Relaxed crystal structures

Sr2ThO4 (I4/mmm), relaxed in r2SCAN+rVV10:
{"group": "I4/mmm", "cell": {"a": 4.508, "c": 12.956}, "sites": [["Sr", "4e", 0, 0, 0.3528], ["Th", "2a", 0, 0, 0], ["O", "4c", 0, 0.5, 0], ["O", "4e", 0, 0, 0.1768]]}

Sr2SiO4 (I4/mmm), relaxed in r2SCAN+rVV10:
{"group": "I4/mmm", "cell": {"a": 3.692, "c": 12.204}, "sites": [["Sr", "4e", 0, 0, 0.3549], ["Si", "2a", 0, 0, 0], ["O", "4c", 0, 0.5, 0], ["O", "4e", 0, 0, 0.1471]]}
